Relaxed structures: Fm-3m YH2(110) on F-43m GaSb(110)

4 cells of YH2(110) on 3 of GaSb(110), with [1-10] along [1-1-2]; the film is strained by +1.9% and +1.9% in the plane and −0.8% along its normal. The learned potential PET-MAD placed the film on the substrate, for up to three pairs of terminations. DFT then relaxed up to 6 Å on each side of the interface, with the rest of the substrate held and the rest of the film rigid, and the same atoms of each slab alone.

The interface (33 Ga, 56 H, 33 Sb and 28 Y atoms), relaxed in r2SCAN+rVV10:
150
Lattice="4.3202 6.1097 0 -8.6404 6.1097 0 0 0 50.4" pbc="T T F"
Sb -2.166 1.736 7.539
Sb -6.486 7.846 7.539
Sb -2.166 7.846 7.539
Ga -0.007 0.458 8.318
Ga -4.328 6.568 8.318
Ga -0.007 6.568 8.318
Ga -2.155 3.026 9.876
Ga -6.476 9.136 9.876
Ga -2.156 9.136 9.876
Sb -4.317 4.568 10.004
Sb 0.003 4.568 10.004
Sb -4.317 10.677 10.004
Ga 0.003 0.015 12.147
Sb -2.157 1.552 12.111
Ga -4.317 6.124 12.147
Ga 0.003 6.124 12.147
Sb -6.477 7.662 12.111
Sb -2.157 7.662 12.111
Ga -2.16 3.055 14.293
Ga 2.16 3.055 14.293
Sb -4.32 4.582 14.293
Sb 0 4.582 14.293
Ga -2.16 9.165 14.293
Sb -4.32 10.692 14.293
Ga 0 0 16.453
Sb -2.16 1.527 16.453
Ga -4.32 6.11 16.453
Ga 0 6.11 16.453
Sb -6.48 7.637 16.453
Sb -2.16 7.637 16.453
Ga -2.16 3.055 18.613
Ga 2.16 3.055 18.613
Sb -4.32 4.582 18.613
Sb 0 4.582 18.613
Ga -2.16 9.165 18.613
Sb -4.32 10.692 18.613
Ga 0 0 20.773
Sb -2.16 1.527 20.773
Ga -4.32 6.11 20.773
Ga 0 6.11 20.773
Sb -6.48 7.637 20.773
Sb -2.16 7.637 20.773
Ga -2.16 3.055 22.933
Ga 2.16 3.055 22.933
Sb -4.32 4.582 22.933
Sb 0 4.582 22.933
Ga -2.16 9.165 22.933
Sb -4.32 10.692 22.933
Ga -4.298 6.153 25.041
Sb -2.121 7.636 25.04
Ga 4.299 6.124 25.064
Sb -6.484 7.64 25.113
Sb 2.147 7.642 25.105
Ga 0.015 6.052 25.161
Ga -2.053 9.286 27.073
Sb -4.231 4.692 27.202
Sb -4.354 10.622 27.19
Ga -2.133 3.04 27.278
Ga 2.048 3.003 27.327
Sb -0.022 4.627 27.424
Ga -0.066 0.361 28.9
Sb -1.991 7.82 29.207
Ga -4.148 6.008 29.514
Sb -6.429 7.678 29.633
Sb 1.975 7.745 29.572
Ga -0.084 5.949 29.851
Y -4.738 3.988 31.766
Y 1.754 4.079 31.756
H -4.705 10.961 31.797
Y -0.308 1.045 31.891
H -0.292 3.241 31.931
Y -2.546 6.988 31.92
H -2.674 4.786 32.023
H -0.497 7.915 32.09
H -2.457 9.272 32.088
H -4.57 6.166 32.196
H 2.036 6.2 32.167
H -7.171 8.165 32.527
H -3.616 3.25 33.621
H -5.78 4.78 33.641
H 0.715 4.761 33.627
H -5.726 9.425 33.622
H -1.439 1.769 33.666
Y -1.452 4.031 33.659
H -7.918 6.278 33.681
H -1.42 6.287 33.705
Y -5.771 7.088 33.705
Y 0.728 7.057 33.652
H -3.634 7.858 33.701
Y -3.622 10.156 33.664
Y -0.386 0.96 35.544
H -0.334 3.241 35.467
Y -4.679 4.014 35.514
Y 1.799 4.047 35.517
H -2.549 4.8 35.472
H -4.665 6.299 35.489
H 1.809 6.306 35.493
Y -2.514 7.071 35.544
H -6.877 7.876 35.507
H -0.383 7.855 35.466
H -2.504 9.353 35.47
H -4.704 10.913 35.495
H -1.454 1.741 37.323
H -3.595 3.254 37.321
Y -1.445 4.024 37.321
H -5.774 4.795 37.323
H 0.707 4.796 37.323
H -7.915 6.309 37.321
H -1.435 6.309 37.321
Y -5.765 7.079 37.321
Y 0.715 7.079 37.321
H -3.614 7.85 37.323
H -5.755 9.364 37.321
Y -3.605 10.134 37.321
Y -0.364 0.971 39.127
H -0.37 3.267 39.138
Y -4.685 4.025 39.127
Y 1.796 4.025 39.127
H -2.522 4.788 39.139
H -4.69 6.322 39.138
H 1.79 6.322 39.138
Y -2.525 7.08 39.127
H -6.842 7.842 39.139
H -0.361 7.842 39.139
H -2.53 9.377 39.138
H -4.682 10.897 39.139
H -3.573 3.239 40.95
H -7.894 6.294 40.95
H -1.413 6.294 40.95
H -5.733 9.349 40.95
H -1.482 1.758 40.952
Y -1.447 4.027 41.019
H -5.802 4.813 40.952
H 0.678 4.813 40.952
Y -5.767 7.082 41.019
Y 0.713 7.082 41.019
H -3.642 7.868 40.952
Y -3.607 10.137 41.019
Y -0.363 0.971 42.581
Y -4.684 4.026 42.581
Y 1.797 4.026 42.581
Y -2.524 7.081 42.581
H -0.288 3.215 42.897
H -2.604 4.85 42.891
H -4.608 6.269 42.897
H 1.872 6.269 42.897
H -6.924 7.905 42.891
H -0.444 7.905 42.891
H -2.448 9.324 42.897
H -4.764 10.959 42.891

The strained slab of Fm-3m YH2(110) alone (56 H and 28 Y atoms), relaxed in r2SCAN+rVV10:
84
Lattice="4.3202 6.1097 0 -8.6404 6.1097 0 0 0 25.6" pbc="T T F"
H -0.297 3.221 7.263
H -2.572 4.83 7.265
H -4.617 6.276 7.263
H 1.864 6.276 7.263
H -6.892 7.885 7.264
H -0.412 7.885 7.265
H -2.456 9.331 7.263
H -4.732 10.94 7.264
Y -0.354 0.97 7.536
Y -4.674 4.025 7.536
Y 1.806 4.025 7.536
Y -2.514 7.08 7.536
Y -1.434 4.024 9.126
Y -5.755 7.079 9.126
Y 0.726 7.079 9.126
Y -3.594 10.134 9.126
H -1.477 1.763 9.163
H -3.552 3.23 9.163
H -5.797 4.818 9.162
H 0.683 4.818 9.163
H -7.872 6.285 9.163
H -1.392 6.285 9.163
H -3.637 7.873 9.162
H -5.712 9.34 9.163
Y -0.354 0.968 10.98
H -0.359 3.263 10.989
Y -4.674 4.023 10.979
Y 1.806 4.023 10.979
H -2.509 4.783 10.989
H -4.68 6.318 10.989
H 1.801 6.318 10.989
Y -2.514 7.078 10.979
H -6.829 7.838 10.989
H -0.349 7.838 10.989
H -2.519 9.373 10.989
H -4.669 10.893 10.989
H -1.442 1.738 12.802
H -3.584 3.252 12.799
Y -1.433 4.022 12.8
H -5.763 4.793 12.802
H 0.718 4.793 12.802
H -7.904 6.306 12.799
H -1.424 6.306 12.799
Y -5.754 7.077 12.8
Y 0.727 7.077 12.8
H -3.603 7.848 12.802
H -5.744 9.361 12.799
Y -3.594 10.131 12.8
Y -0.353 0.968 14.605
H -0.359 3.265 14.617
Y -4.673 4.023 14.605
Y 1.807 4.023 14.605
H -2.51 4.785 14.617
H -4.679 6.319 14.617
H 1.801 6.32 14.617
Y -2.513 7.078 14.605
H -6.831 7.84 14.617
H -0.35 7.84 14.617
H -2.519 9.374 14.617
H -4.67 10.895 14.617
H -1.471 1.756 16.431
H -3.562 3.237 16.429
H -5.791 4.811 16.431
H 0.689 4.811 16.431
H -7.882 6.292 16.429
H -1.402 6.292 16.429
H -3.631 7.866 16.431
H -5.722 9.347 16.429
Y -1.436 4.025 16.497
Y -5.756 7.08 16.497
Y 0.724 7.08 16.497
Y -3.596 10.134 16.497
Y -0.352 0.969 18.06
Y -4.673 4.024 18.06
Y 1.808 4.024 18.06
Y -2.513 7.078 18.06
H -0.277 3.212 18.376
H -2.593 4.847 18.37
H -4.597 6.267 18.376
H 1.884 6.267 18.376
H -6.913 7.902 18.37
H -0.433 7.902 18.37
H -2.437 9.322 18.376
H -4.753 10.957 18.37
